Relaxed point defects in BaNiO3 (Pnma)

Each is one defect in a periodic cell, named by the atoms that it adds and removes. Nearby atoms may have rearranged, and its site needn't be the most stable one. Unless it was free, the lattice is the bulk crystal's, which may come from another functional.

One O vacancy (Ba16Ni16O47), relaxed in r2SCAN+U:
79
Lattice="9.5819 5.654 0 19.1637 0 0 0 -5.654 -9.7821" pbc="T T T"
Ba 6.042 -4.241 -9.02
Ba 10.768 -4.241 -8.965
Ba 15.561 -4.241 -9.01
Ba 20.356 -4.241 -8.921
O 15.464 -1.414 -8.778
O 25.046 -1.413 -8.778
O 10.676 -1.402 -8.741
O 20.258 -1.425 -8.741
O 3.487 -2.659 -8.037
O 17.867 -2.659 -8.045
O 8.294 -2.648 -8.046
O 13.058 -2.648 -8.042
O 8.285 -0.168 -8.045
O 13.069 -0.168 -8.037
O 17.876 -0.179 -8.046
O 22.64 -0.179 -8.042
Ni 7.086 -1.412 -7.341
Ni 9.48 -1.405 -7.31
Ni 11.875 -1.405 -7.308
Ni 14.271 -1.414 -7.338
Ni 16.668 -1.415 -7.341
Ni 19.062 -1.422 -7.31
Ni 21.457 -1.422 -7.308
Ni 23.853 -1.413 -7.338
O 5.891 -2.658 -6.627
O 10.674 -2.657 -6.599
O 15.468 -2.662 -6.625
O 20.257 -2.665 -6.563
O 10.675 -0.163 -6.563
O 15.473 -0.169 -6.627
O 20.256 -0.17 -6.599
O 25.05 -0.165 -6.625
O 3.503 -1.417 -5.887
O 8.264 -1.412 -5.892
O 13.085 -1.41 -5.887
O 17.846 -1.415 -5.892
Ba 8.18 1.414 -5.732
Ba 13.38 1.414 -5.728
Ba 17.942 1.414 -5.712
Ba 22.78 1.414 -5.71
Ba 10.787 -1.492 -4.058
Ba 5.992 -1.412 -4.059
Ba 15.574 -1.415 -4.059
Ba 20.369 -1.335 -4.058
O 15.664 1.414 -3.912
O 20.445 1.414 -3.87
O 25.216 1.414 -3.91
O 3.654 0.167 -3.166
O 8.475 0.17 -3.17
O 13.244 0.17 -3.166
O 18.067 0.168 -3.17
O 8.475 2.657 -3.17
O 13.244 2.657 -3.166
O 18.067 2.659 -3.17
O 22.818 2.66 -3.166
Ni 4.859 1.414 -2.463
Ni 16.858 1.414 -2.466
Ni 7.256 1.414 -2.45
Ni 9.638 1.414 -2.386
Ni 12.077 1.414 -2.382
Ni 14.462 1.414 -2.448
Ni 19.246 1.413 -2.432
Ni 21.637 1.413 -2.43
O 6.047 0.166 -1.755
O 10.858 0.152 -1.79
O 15.676 0.167 -1.755
O 10.858 2.675 -1.79
O 15.676 2.66 -1.755
O 25.211 2.661 -1.755
O 20.441 0.172 -1.706
O 20.441 2.655 -1.706
O 3.682 1.414 -1.012
O 18.041 1.414 -1.016
O 8.32 1.414 -0.918
O 13.399 1.414 -0.921
Ba 8.401 4.228 -0.822
Ba 13.184 4.229 -0.814
Ba 17.982 4.253 -0.822
Ba 22.766 4.252 -0.815
